Relaxed structures: Fm-3m Ba2MgWO6(100) on Fd-3m Si(110)

2 cells of Ba2MgWO6(100) on 3 of Si(110), with [011] along [001]; the film is strained by +0.9% and −4.9% in the plane and +2.0% along its normal. The learned potential PET-MAD placed the film on the substrate, for up to three pairs of terminations. DFT then relaxed up to 6 Å on each side of the interface, with the rest of the substrate held and the rest of the film rigid, and the same atoms of each slab alone.

The interface (20 Ba, 6 H, 10 Mg, 60 O, 72 Si and 10 W atoms), relaxed in r2SCAN+rVV10:
178
Lattice="0 5.431 0 -11.5209 0 0 0 0 57.6" pbc="T T F"
H -11.513 2.223 7.099
H -7.673 2.223 7.099
H -3.832 2.223 7.099
H -9.589 4.58 7.099
H -5.749 4.58 7.099
H -1.909 4.58 7.099
Si -9.593 0.02 8.314
Si -5.753 0.02 8.314
Si -1.913 0.02 8.314
Si -11.513 1.355 8.315
Si -7.672 1.355 8.315
Si -3.832 1.355 8.315
Si -11.515 2.723 10.215
Si -7.675 2.723 10.215
Si -3.834 2.723 10.215
Si -9.594 4.077 10.213
Si -5.754 4.077 10.213
Si -1.914 4.077 10.213
Si -9.599 0.004 12.128
Si -5.758 0.004 12.128
Si -1.918 0.004 12.128
Si -11.517 1.359 12.127
Si -7.677 1.359 12.127
Si -3.836 1.359 12.127
Si -7.681 2.716 14.042
Si -3.84 2.716 14.042
Si 0 2.716 14.042
Si -9.601 4.073 14.042
Si -5.76 4.073 14.042
Si -1.92 4.073 14.042
Si -9.601 0 15.962
Si -5.76 0 15.962
Si -1.92 0 15.962
Si -7.681 1.358 15.962
Si -3.84 1.358 15.962
Si 0 1.358 15.962
Si -7.681 2.716 17.882
Si -3.84 2.716 17.882
Si 0 2.716 17.882
Si -9.601 4.073 17.882
Si -5.76 4.073 17.882
Si -1.92 4.073 17.882
Si -9.601 0 19.802
Si -5.76 0 19.802
Si -1.92 0 19.802
Si -7.681 1.358 19.802
Si -3.84 1.358 19.802
Si 0 1.358 19.802
Si -7.681 2.716 21.722
Si -3.84 2.716 21.722
Si 0 2.716 21.722
Si -9.601 4.073 21.722
Si -5.76 4.073 21.722
Si -1.92 4.073 21.722
Si -9.601 0 23.642
Si -5.76 0 23.642
Si -1.92 0 23.642
Si -7.681 1.358 23.642
Si -3.84 1.358 23.642
Si 0 1.358 23.642
Si -7.694 2.736 25.545
Si -5.731 4.043 25.522
Si -3.807 2.708 25.577
Si -0.006 2.698 25.585
Si -9.612 4.08 25.567
Si -1.923 4.082 25.598
Si -5.709 0.063 27.34
Si -7.646 1.332 27.416
Si -0.025 1.277 27.473
Si -9.581 5.39 27.525
Si -3.817 1.433 27.565
Si -1.962 5.389 27.582
Si -7.501 2.778 29.236
Si -9.596 3.768 29.212
Si -5.806 4.405 29.355
Si -0.035 2.492 29.451
Si -4.058 2.835 29.521
Si -1.813 4.077 29.586
O -7.189 1.853 30.637
O -4.487 2.047 30.992
O -1.662 4.998 31.025
W -6.011 0.629 31.506
W -0.242 1.131 31.725
Mg -9.137 3.859 31.804
Mg -3.124 3.641 31.898
O -7.431 4.961 31.94
O -10.598 5.155 31.869
O -1.742 2.214 31.988
O -4.6 4.943 32.006
O -10.412 2.331 32.121
O -6.037 1.208 33.377
O -0.454 0.907 33.783
Ba -8.933 0.98 33.818
Ba -3.202 0.964 33.816
Ba -6.065 3.716 33.926
Ba -0.306 3.708 33.899
O -8.896 3.692 33.975
O -3.161 3.676 33.975
Mg -0.319 0.979 35.867
O -10.316 2.373 35.906
O -7.562 2.357 35.925
O -4.566 2.353 35.911
W -8.942 3.694 35.92
W -3.181 3.687 35.936
O -10.293 5.034 35.914
O -7.544 5.027 35.915
O -4.586 5.014 35.904
O -1.842 5.029 35.946
Mg -6.063 0.985 36.02
O -1.821 2.372 35.963
O -8.95 3.694 37.871
O -3.189 3.694 37.871
Ba -8.949 0.979 38.004
Ba -3.189 0.979 38.004
Ba -6.071 3.694 37.967
Ba -0.31 3.694 37.967
O -6.071 0.98 38.1
O -0.31 0.98 38.1
W -6.07 0.979 40.045
W -0.309 0.979 40.045
O -10.452 2.31 40.045
O -7.439 2.304 40.046
O -4.691 2.31 40.045
O -1.678 2.304 40.046
Mg -8.95 3.695 40.044
Mg -3.189 3.695 40.044
O -10.462 5.086 40.044
O -7.447 5.079 40.045
O -4.701 5.086 40.044
O -1.687 5.079 40.045
O -6.07 0.979 41.99
O -0.309 0.979 41.99
Ba -8.951 0.979 42.086
Ba -3.19 0.979 42.086
Ba -6.069 3.695 42.123
Ba -0.309 3.695 42.123
O -8.951 3.695 42.219
O -3.19 3.695 42.219
Mg -6.07 0.979 44.163
Mg -0.309 0.979 44.163
O -10.328 2.363 44.164
O -7.582 2.371 44.163
O -4.567 2.363 44.164
O -1.821 2.371 44.163
W -8.95 3.695 44.164
W -3.19 3.695 44.164
O -10.319 5.019 44.165
O -7.572 5.026 44.164
O -4.558 5.019 44.165
O -1.811 5.026 44.164
O -8.95 3.693 46.092
O -3.19 3.693 46.092
Ba -8.948 0.98 46.241
Ba -3.187 0.98 46.241
Ba -6.07 3.695 46.191
Ba -0.309 3.695 46.191
O -6.07 0.979 46.344
O -0.309 0.979 46.344
W -6.069 0.98 48.282
W -0.308 0.98 48.282
O -10.456 2.303 48.296
O -7.439 2.307 48.293
O -4.695 2.303 48.296
O -1.678 2.307 48.293
O -10.461 5.079 48.294
O -7.44 5.083 48.296
O -4.701 5.079 48.294
O -1.679 5.083 48.296
Mg -8.949 3.695 48.41
Mg -3.188 3.695 48.41
O -6.07 0.979 50.23
O -0.309 0.979 50.23
Ba -8.946 0.983 50.284
Ba -3.185 0.983 50.284
Ba -6.064 3.696 50.31
Ba -0.303 3.696 50.31
O -8.953 3.688 50.483
O -3.193 3.688 50.483

The strained slab of Fm-3m Ba2MgWO6(100) alone (20 Ba, 10 Mg, 60 O and 10 W atoms), relaxed in r2SCAN+rVV10:
100
Lattice="0 5.431 0 -11.5209 0 0 0 0 32" pbc="T T F"
O -10.479 2.276 6.665
O -7.401 2.275 6.668
O -4.718 2.275 6.664
O -1.64 2.276 6.667
Mg -8.94 3.686 6.668
Mg -3.179 3.686 6.668
O -10.479 5.096 6.668
O -7.4 5.097 6.665
O -4.718 5.097 6.668
O -1.639 5.096 6.666
W -6.059 0.97 6.849
W -0.299 0.971 6.849
Ba -8.94 0.971 8.638
Ba -3.179 0.971 8.638
O -6.059 0.971 8.683
O -0.299 0.971 8.683
Ba -6.059 3.686 8.715
Ba -0.299 3.686 8.716
O -8.941 3.686 8.833
O -3.18 3.686 8.833
Mg -6.06 0.971 10.843
Mg -0.299 0.971 10.843
O -10.314 2.356 10.783
O -7.567 2.356 10.783
O -4.553 2.356 10.783
O -1.806 2.356 10.783
W -8.94 3.686 10.777
W -3.18 3.686 10.777
O -10.314 5.016 10.784
O -7.566 5.016 10.783
O -4.553 5.016 10.783
O -1.806 5.016 10.782
O -8.94 3.686 12.724
O -3.18 3.686 12.724
Ba -6.061 3.686 12.82
Ba -0.3 3.686 12.82
Ba -8.94 0.971 12.857
Ba -3.179 0.971 12.857
O -6.061 0.972 12.953
O -0.301 0.972 12.953
W -6.06 0.971 14.898
W -0.3 0.971 14.898
O -10.442 2.302 14.898
O -7.429 2.296 14.899
O -4.682 2.302 14.898
O -1.669 2.296 14.899
Mg -8.94 3.687 14.898
Mg -3.18 3.687 14.898
O -10.452 5.078 14.897
O -7.438 5.071 14.898
O -4.692 5.078 14.897
O -1.677 5.071 14.898
O -6.06 0.971 16.843
O -0.3 0.971 16.843
Ba -8.941 0.97 16.939
Ba -3.181 0.97 16.939
Ba -6.059 3.687 16.976
Ba -0.299 3.687 16.976
O -8.941 3.687 17.072
O -3.181 3.687 17.072
Mg -6.06 0.971 19.016
Mg -0.3 0.971 19.016
O -10.318 2.355 19.017
O -7.572 2.363 19.016
O -4.558 2.355 19.017
O -1.812 2.363 19.016
W -8.941 3.687 19.017
W -3.18 3.687 19.017
O -10.309 5.011 19.018
O -7.562 5.018 19.017
O -4.549 5.011 19.018
O -1.802 5.018 19.017
O -8.941 3.685 20.945
O -3.18 3.685 20.945
Ba -6.06 3.688 21.044
Ba -0.3 3.688 21.044
Ba -8.938 0.972 21.093
Ba -3.178 0.972 21.093
O -6.06 0.971 21.197
O -0.3 0.971 21.197
W -6.059 0.972 23.135
W -0.299 0.972 23.135
O -10.446 2.295 23.148
O -7.429 2.299 23.146
O -4.686 2.295 23.148
O -1.668 2.299 23.146
O -10.452 5.071 23.146
O -7.43 5.075 23.148
O -4.691 5.071 23.146
O -1.67 5.075 23.148
Mg -8.939 3.687 23.262
Mg -3.179 3.687 23.262
Ba -8.936 0.975 25.137
O -6.06 0.971 25.084
Ba -3.176 0.975 25.137
O -0.3 0.971 25.084
Ba -6.054 3.688 25.163
Ba -0.294 3.688 25.163
O -8.943 3.68 25.335
O -3.183 3.68 25.335

The interface (20 Ba, 6 H, 10 Mg, 60 O, 72 Si and 10 W atoms), relaxed in r2SCAN+rVV10:
178
Lattice="0 5.431 0 -11.5209 0 0 0 0 57.6" pbc="T T F"
H -11.513 2.223 6.654
H -7.673 2.223 6.654
H -3.832 2.223 6.654
H -9.589 4.58 6.654
H -5.749 4.58 6.654
H -1.909 4.58 6.654
Si -9.593 0.02 7.869
Si -5.753 0.02 7.869
Si -1.913 0.02 7.869
Si -11.513 1.355 7.871
Si -7.672 1.355 7.871
Si -3.832 1.355 7.871
Si -11.515 2.723 9.77
Si -7.675 2.723 9.77
Si -3.834 2.723 9.77
Si -9.594 4.077 9.769
Si -5.754 4.077 9.769
Si -1.914 4.077 9.769
Si -9.599 0.004 11.684
Si -5.758 0.004 11.684
Si -1.918 0.004 11.684
Si -11.517 1.359 11.682
Si -7.677 1.359 11.682
Si -3.836 1.359 11.682
Si -7.681 2.716 13.597
Si -3.84 2.716 13.597
Si 0 2.716 13.597
Si -9.601 4.073 13.597
Si -5.76 4.073 13.597
Si -1.92 4.073 13.597
Si -9.601 0 15.517
Si -5.76 0 15.517
Si -1.92 0 15.517
Si -7.681 1.358 15.517
Si -3.84 1.358 15.517
Si 0 1.358 15.517
Si -7.681 2.716 17.437
Si -3.84 2.716 17.437
Si 0 2.716 17.437
Si -9.601 4.073 17.437
Si -5.76 4.073 17.437
Si -1.92 4.073 17.437
Si -9.601 0 19.358
Si -5.76 0 19.358
Si -1.92 0 19.358
Si -7.681 1.358 19.358
Si -3.84 1.358 19.358
Si 0 1.358 19.358
Si -7.681 2.716 21.278
Si -3.84 2.716 21.278
Si 0 2.716 21.278
Si -9.601 4.073 21.278
Si -5.76 4.073 21.278
Si -1.92 4.073 21.278
Si -9.601 0 23.198
Si -5.76 0 23.198
Si -1.92 0 23.198
Si -7.681 1.358 23.198
Si -3.84 1.358 23.198
Si 0 1.358 23.198
Si -11.501 2.703 25.087
Si -7.683 2.747 25.132
Si -3.862 2.703 25.088
Si -1.921 4.011 25.088
Si -9.6 4.114 25.188
Si -5.765 4.114 25.188
Si -3.752 1.272 26.938
Si -0.093 1.272 26.938
Si -7.683 1.498 27.118
Si -1.922 5.205 27.102
Si -9.572 0.087 27.154
Si -5.794 0.086 27.153
Si -3.628 3.246 28.13
Si -0.22 3.247 28.129
Si -9.653 3.969 28.973
Si -5.717 3.968 28.973
Si -7.685 2.591 29.206
Si -1.924 4.188 29.382
O -10.225 4.3 30.536
O -5.147 4.299 30.537
Ba -10.663 1.422 30.556
Ba -4.71 1.421 30.557
O -3.469 2.851 32.443
O -0.384 2.851 32.442
O -3.471 0.09 32.499
O -0.382 0.09 32.498
O -9.204 0.12 32.637
O -6.17 0.12 32.637
Mg -7.687 1.48 32.605
O -9.216 2.829 32.579
O -6.158 2.829 32.579
W -10.518 4.186 32.56
W -4.856 4.186 32.56
Mg -1.926 1.467 32.654
O -10.594 4.17 34.463
Ba -7.687 4.191 34.541
O -4.779 4.17 34.463
Ba -1.926 4.185 34.485
Ba -10.557 1.466 34.63
Ba -4.817 1.466 34.63
O -7.688 1.483 34.726
O -1.927 1.475 34.696
O -9.065 0.139 36.655
O -6.319 0.146 36.654
O -3.304 0.139 36.655
O -0.558 0.146 36.654
W -7.687 1.47 36.655
W -1.927 1.47 36.655
O -9.056 2.794 36.656
O -6.309 2.801 36.655
O -3.295 2.794 36.656
O -0.548 2.801 36.655
Mg -10.567 4.186 36.654
Mg -4.807 4.186 36.654
O -7.687 1.47 38.6
O -1.926 1.47 38.6
Ba -10.568 1.469 38.695
Ba -4.808 1.469 38.695
Ba -7.686 4.186 38.733
Ba -1.926 4.186 38.733
O -10.568 4.186 38.829
O -4.808 4.186 38.829
O -9.189 0.086 40.774
O -6.176 0.079 40.775
O -3.429 0.086 40.774
O -0.415 0.079 40.775
Mg -7.687 1.47 40.773
Mg -1.927 1.47 40.773
O -9.199 2.862 40.773
O -6.184 2.854 40.774
O -3.438 2.862 40.773
O -0.424 2.854 40.774
W -10.567 4.186 40.774
W -4.807 4.186 40.774
O -10.567 4.185 42.719
O -4.807 4.185 42.719
Ba -7.688 4.185 42.814
Ba -1.927 4.185 42.814
Ba -10.567 1.47 42.852
O -7.688 1.471 42.948
Ba -4.806 1.47 42.852
O -1.928 1.471 42.948
O -9.065 0.139 44.893
O -6.319 0.146 44.892
O -3.304 0.139 44.893
O -0.558 0.146 44.892
W -7.687 1.47 44.892
W -1.927 1.47 44.892
O -9.056 2.794 44.894
O -6.309 2.801 44.893
O -3.295 2.794 44.894
O -0.548 2.801 44.893
Mg -10.567 4.186 44.892
Mg -4.807 4.186 44.892
O -7.686 1.468 46.823
O -1.926 1.468 46.823
Ba -10.568 1.472 46.933
Ba -4.807 1.472 46.933
Ba -7.688 4.186 47.038
Ba -1.928 4.186 47.038
O -10.568 4.187 47.118
O -4.807 4.187 47.118
Mg -7.686 1.47 48.824
Mg -1.925 1.47 48.824
O -9.202 2.811 49.049
O -3.442 2.811 49.049
O -9.203 0.129 49.055
O -6.171 0.126 49.057
O -3.442 0.129 49.055
O -0.411 0.126 49.057
O -6.167 2.809 49.055
O -0.407 2.809 49.055
W -10.568 4.186 49.11
W -4.808 4.186 49.11
Ba -10.558 1.47 50.899
Ba -4.798 1.47 50.899
O -10.562 4.183 50.961
O -4.802 4.183 50.961

The strained slab of Fm-3m Ba2MgWO6(100) alone (20 Ba, 10 Mg, 60 O and 10 W atoms), relaxed in r2SCAN+rVV10:
100
Lattice="0 5.431 0 -11.5209 0 0 0 0 33.6" pbc="T T F"
O -10.569 4.166 6.606
O -4.808 4.166 6.606
Ba -10.566 1.452 6.68
Ba -4.806 1.452 6.68
O -9.209 0.111 8.512
O -6.171 0.11 8.511
O -3.448 0.111 8.512
O -0.411 0.11 8.511
O -9.208 2.793 8.512
O -6.17 2.792 8.511
O -3.447 2.793 8.513
O -0.41 2.792 8.511
W -10.57 4.167 8.463
W -4.81 4.167 8.463
Mg -7.69 1.452 8.752
Mg -1.929 1.452 8.752
O -10.57 4.167 10.451
Ba -7.69 4.167 10.532
O -4.81 4.167 10.451
Ba -1.93 4.167 10.53
Ba -10.57 1.452 10.642
Ba -4.809 1.452 10.642
O -7.691 1.452 10.743
O -1.93 1.452 10.743
O -9.068 0.12 12.681
O -6.322 0.128 12.68
O -3.307 0.12 12.681
O -0.561 0.128 12.68
W -7.69 1.452 12.681
W -1.93 1.452 12.681
O -9.059 2.776 12.682
O -6.312 2.782 12.681
O -3.298 2.776 12.682
O -0.551 2.782 12.681
Mg -10.57 4.167 12.681
Mg -4.81 4.167 12.681
O -7.69 1.451 14.626
O -1.929 1.451 14.626
Ba -10.571 1.451 14.722
Ba -4.811 1.451 14.722
Ba -7.69 4.167 14.759
Ba -1.929 4.167 14.759
O -10.571 4.168 14.855
O -4.811 4.168 14.855
O -9.192 0.067 16.8
O -6.179 0.06 16.801
O -3.432 0.067 16.8
O -0.418 0.06 16.801
Mg -7.69 1.452 16.799
Mg -1.93 1.452 16.799
O -9.202 2.843 16.799
O -6.188 2.836 16.8
O -3.441 2.843 16.799
O -0.427 2.836 16.8
W -10.57 4.167 16.8
W -4.81 4.167 16.8
O -10.57 4.167 18.745
O -4.81 4.167 18.745
Ba -7.691 4.166 18.841
Ba -1.93 4.166 18.841
Ba -10.57 1.452 18.878
Ba -4.809 1.452 18.878
O -7.691 1.452 18.974
O -1.931 1.452 18.974
O -9.068 0.12 20.919
O -6.322 0.128 20.918
O -3.307 0.12 20.919
O -0.561 0.128 20.918
W -7.69 1.452 20.919
W -1.93 1.452 20.919
O -9.059 2.776 20.92
O -6.312 2.782 20.919
O -3.298 2.776 20.92
O -0.551 2.782 20.919
Mg -10.57 4.167 20.918
Mg -4.81 4.167 20.918
O -7.689 1.449 22.849
O -1.929 1.449 22.849
Ba -10.571 1.453 22.96
Ba -4.81 1.453 22.96
O -10.571 4.168 23.144
Ba -7.691 4.168 23.064
O -4.81 4.168 23.144
Ba -1.931 4.168 23.064
Mg -7.689 1.451 24.85
Mg -1.928 1.451 24.85
O -9.206 0.11 25.081
O -6.175 0.107 25.083
O -3.446 0.11 25.081
O -0.414 0.107 25.083
O -9.205 2.792 25.076
O -6.17 2.79 25.082
O -3.445 2.792 25.076
O -0.41 2.79 25.082
W -10.571 4.168 25.136
W -4.811 4.168 25.136
Ba -10.561 1.451 26.926
Ba -4.801 1.451 26.926
O -10.565 4.164 26.987
O -4.805 4.164 26.987

The interface (20 Ba, 6 H, 10 Mg, 60 O, 72 Si and 10 W atoms), relaxed in r2SCAN+rVV10:
178
Lattice="0 5.431 0 -11.5209 0 0 0 0 57.6" pbc="T T F"
H -11.513 2.223 6.795
H -7.673 2.223 6.795
H -3.832 2.223 6.795
H -9.589 4.58 6.795
H -5.749 4.58 6.795
H -1.909 4.58 6.795
Si -9.593 0.02 8.01
Si -5.753 0.02 8.01
Si -1.913 0.02 8.01
Si -11.513 1.355 8.011
Si -7.672 1.355 8.011
Si -3.832 1.355 8.011
Si -11.515 2.723 9.911
Si -7.675 2.723 9.911
Si -3.834 2.723 9.911
Si -9.594 4.077 9.909
Si -5.754 4.077 9.909
Si -1.914 4.077 9.909
Si -9.599 0.004 11.825
Si -5.758 0.004 11.825
Si -1.918 0.004 11.825
Si -11.517 1.359 11.823
Si -7.677 1.359 11.823
Si -3.836 1.359 11.823
Si -7.681 2.716 13.738
Si -3.84 2.716 13.738
Si 0 2.716 13.738
Si -9.601 4.073 13.738
Si -5.76 4.073 13.738
Si -1.92 4.073 13.738
Si -9.601 0 15.658
Si -5.76 0 15.658
Si -1.92 0 15.658
Si -7.681 1.358 15.658
Si -3.84 1.358 15.658
Si 0 1.358 15.658
Si -7.681 2.716 17.578
Si -3.84 2.716 17.578
Si 0 2.716 17.578
Si -9.601 4.073 17.578
Si -5.76 4.073 17.578
Si -1.92 4.073 17.578
Si -9.601 0 19.498
Si -5.76 0 19.498
Si -1.92 0 19.498
Si -7.681 1.358 19.498
Si -3.84 1.358 19.498
Si 0 1.358 19.498
Si -7.681 2.716 21.418
Si -3.84 2.716 21.418
Si 0 2.716 21.418
Si -9.601 4.073 21.418
Si -5.76 4.073 21.418
Si -1.92 4.073 21.418
Si -9.601 0 23.339
Si -5.76 0 23.339
Si -1.92 0 23.339
Si -7.681 1.358 23.339
Si -3.84 1.358 23.339
Si 0 1.358 23.339
Si -5.753 4.061 25.239
Si -7.682 2.712 25.255
Si -3.845 2.689 25.309
Si -0.01 2.731 25.262
Si -9.596 4.077 25.26
Si -1.946 4.082 25.276
Si -5.762 0.001 27.165
Si -0.008 1.285 27.157
Si -7.661 1.369 27.175
Si -9.587 5.408 27.2
Si -1.952 5.42 27.215
Si -3.86 1.388 27.313
Si -0.003 3.117 28.548
Si -5.896 3.648 28.649
Si -9.548 4.103 29.157
Si -1.902 4.237 29.248
Si -7.807 2.48 29.251
Si -3.79 2.799 29.307
O -3.812 2.209 30.831
Ba -11.429 2.891 32.14
Ba -3.127 0.13 32.198
Ba -8.812 0.16 32.192
Ba -6.169 2.802 32.2
O -8.901 2.857 32.298
O -6.002 0.081 32.399
O -0.151 0.178 32.383
O -4.57 1.471 34.232
O -1.662 1.464 34.2
O -4.545 4.213 34.236
O -1.621 4.207 34.192
W -5.955 0.113 34.296
W -0.24 0.145 34.265
Mg -8.861 2.853 34.3
O -7.321 1.442 34.354
O -10.407 1.476 34.382
O -7.319 4.225 34.383
O -10.394 4.254 34.359
Mg -3.094 2.842 34.509
O -0.324 0.139 36.24
Ba -8.871 0.132 36.338
O -5.886 0.122 36.254
Ba -3.09 0.13 36.362
Ba -5.999 2.837 36.404
Ba -0.2 2.854 36.389
O -8.859 2.847 36.514
O -3.095 2.846 36.507
Mg -5.979 0.13 38.448
Mg -0.219 0.13 38.448
O -10.237 1.514 38.449
O -7.491 1.522 38.448
O -4.476 1.514 38.449
O -1.73 1.522 38.448
W -8.86 2.846 38.449
W -3.099 2.846 38.449
O -7.481 4.177 38.449
O -1.721 4.177 38.449
O -10.228 4.17 38.45
O -4.468 4.17 38.45
O -8.859 2.845 40.394
O -3.099 2.845 40.394
Ba -8.859 0.131 40.527
Ba -3.098 0.131 40.527
Ba -5.98 2.845 40.49
Ba -0.219 2.845 40.49
O -5.98 0.131 40.623
O -0.22 0.131 40.623
W -5.979 0.131 42.568
W -0.219 0.131 42.568
O -10.361 1.461 42.568
O -7.348 1.455 42.569
O -4.601 1.461 42.568
O -1.587 1.455 42.569
Mg -8.859 2.846 42.567
Mg -3.099 2.846 42.567
O -10.371 4.237 42.567
O -7.357 4.23 42.568
O -4.611 4.237 42.567
O -1.596 4.23 42.568
O -5.979 0.13 44.513
O -0.218 0.13 44.513
Ba -8.86 0.13 44.608
Ba -3.1 0.13 44.608
Ba -5.979 2.846 44.646
Ba -0.218 2.846 44.646
O -8.86 2.846 44.742
O -3.1 2.846 44.742
Mg -5.979 0.13 46.627
Mg -0.219 0.13 46.627
O -10.232 1.516 46.68
O -7.487 1.514 46.679
O -4.472 1.516 46.68
O -1.727 1.514 46.679
W -8.86 2.846 46.69
W -3.1 2.846 46.69
O -10.233 4.174 46.68
O -7.484 4.172 46.683
O -4.472 4.174 46.68
O -1.724 4.172 46.683
O -8.86 2.844 48.63
O -3.1 2.844 48.63
Ba -8.855 0.131 48.825
O -5.976 0.131 48.779
Ba -3.095 0.131 48.825
O -0.215 0.131 48.779
Ba -5.977 2.846 48.754
Ba -0.217 2.846 48.754
W -5.976 0.13 50.618
W -0.215 0.13 50.618
O -10.396 1.433 50.803
O -7.317 1.434 50.793
O -4.635 1.433 50.803
O -1.556 1.434 50.793
Mg -8.857 2.846 50.792
Mg -3.096 2.846 50.792
O -10.396 4.253 50.792
O -7.317 4.256 50.795
O -4.635 4.253 50.792
O -1.556 4.256 50.795

The strained slab of Fm-3m Ba2MgWO6(100) alone (20 Ba, 10 Mg, 60 O and 10 W atoms), relaxed in r2SCAN+rVV10:
100
Lattice="0 5.431 0 -11.5209 0 0 0 0 32" pbc="T T F"
O -8.913 2.847 6.668
O -3.153 2.847 6.667
Ba -5.968 2.85 6.831
Ba -0.205 2.851 6.831
Ba -8.87 0.136 6.862
O -5.991 0.135 6.911
Ba -3.11 0.136 6.861
O -0.23 0.136 6.911
Mg -3.115 2.85 8.737
Mg -8.876 2.85 8.739
O -7.368 1.461 8.848
O -1.608 1.461 8.848
O -7.364 4.234 8.847
O -1.603 4.234 8.846
W -5.996 0.134 8.86
W -0.236 0.135 8.86
O -10.388 1.465 8.857
O -4.627 1.463 8.857
O -10.384 4.24 8.856
O -4.624 4.238 8.856
O -6 0.134 10.801
O -0.24 0.134 10.8
Ba -8.877 0.135 10.908
Ba -3.117 0.135 10.907
Ba -5.997 2.85 10.958
Ba -0.237 2.85 10.958
O -8.877 2.851 11.05
O -3.116 2.851 11.05
Mg -5.997 0.135 12.983
Mg -0.237 0.135 12.983
O -10.255 1.519 12.984
O -7.509 1.526 12.983
O -4.495 1.519 12.984
O -1.749 1.526 12.983
W -8.878 2.85 12.984
W -3.117 2.85 12.984
O -10.246 4.175 12.985
O -7.499 4.181 12.984
O -4.486 4.175 12.985
O -1.739 4.181 12.984
O -8.877 2.85 14.929
O -3.117 2.85 14.929
Ba -5.998 2.849 15.024
Ba -0.238 2.849 15.024
Ba -8.877 0.135 15.062
Ba -3.116 0.135 15.062
O -5.998 0.135 15.158
O -0.238 0.135 15.158
W -5.997 0.135 17.103
W -0.237 0.135 17.103
O -10.38 1.466 17.103
O -7.366 1.459 17.104
O -4.619 1.466 17.103
O -1.606 1.459 17.104
Mg -8.877 2.85 17.102
Mg -3.117 2.85 17.102
O -10.389 4.242 17.102
O -7.375 4.234 17.103
O -4.629 4.242 17.102
O -1.615 4.234 17.103
O -5.997 0.134 19.048
O -0.237 0.134 19.048
Ba -8.878 0.134 19.143
Ba -3.118 0.134 19.143
Ba -5.997 2.85 19.181
Ba -0.236 2.85 19.181
O -8.878 2.851 19.277
O -3.118 2.851 19.277
Mg -5.998 0.134 21.162
Mg -0.237 0.134 21.162
O -10.25 1.52 21.215
O -7.506 1.518 21.214
O -4.49 1.52 21.215
O -1.745 1.518 21.214
W -8.878 2.85 21.225
W -3.118 2.85 21.225
O -10.251 4.178 21.215
O -7.502 4.177 21.218
O -4.49 4.178 21.215
O -1.742 4.177 21.218
O -8.879 2.848 23.166
O -3.118 2.848 23.166
O -5.994 0.135 23.314
O -0.234 0.135 23.314
Ba -5.995 2.851 23.289
Ba -0.235 2.851 23.289
Ba -8.874 0.135 23.36
Ba -3.113 0.135 23.36
W -5.994 0.134 25.153
W -0.234 0.134 25.153
O -10.414 1.438 25.338
O -7.335 1.438 25.328
O -4.653 1.438 25.338
O -1.575 1.438 25.328
Mg -8.875 2.85 25.327
Mg -3.115 2.85 25.327
O -10.414 4.257 25.328
O -7.335 4.26 25.33
O -4.654 4.257 25.328
O -1.575 4.26 25.33
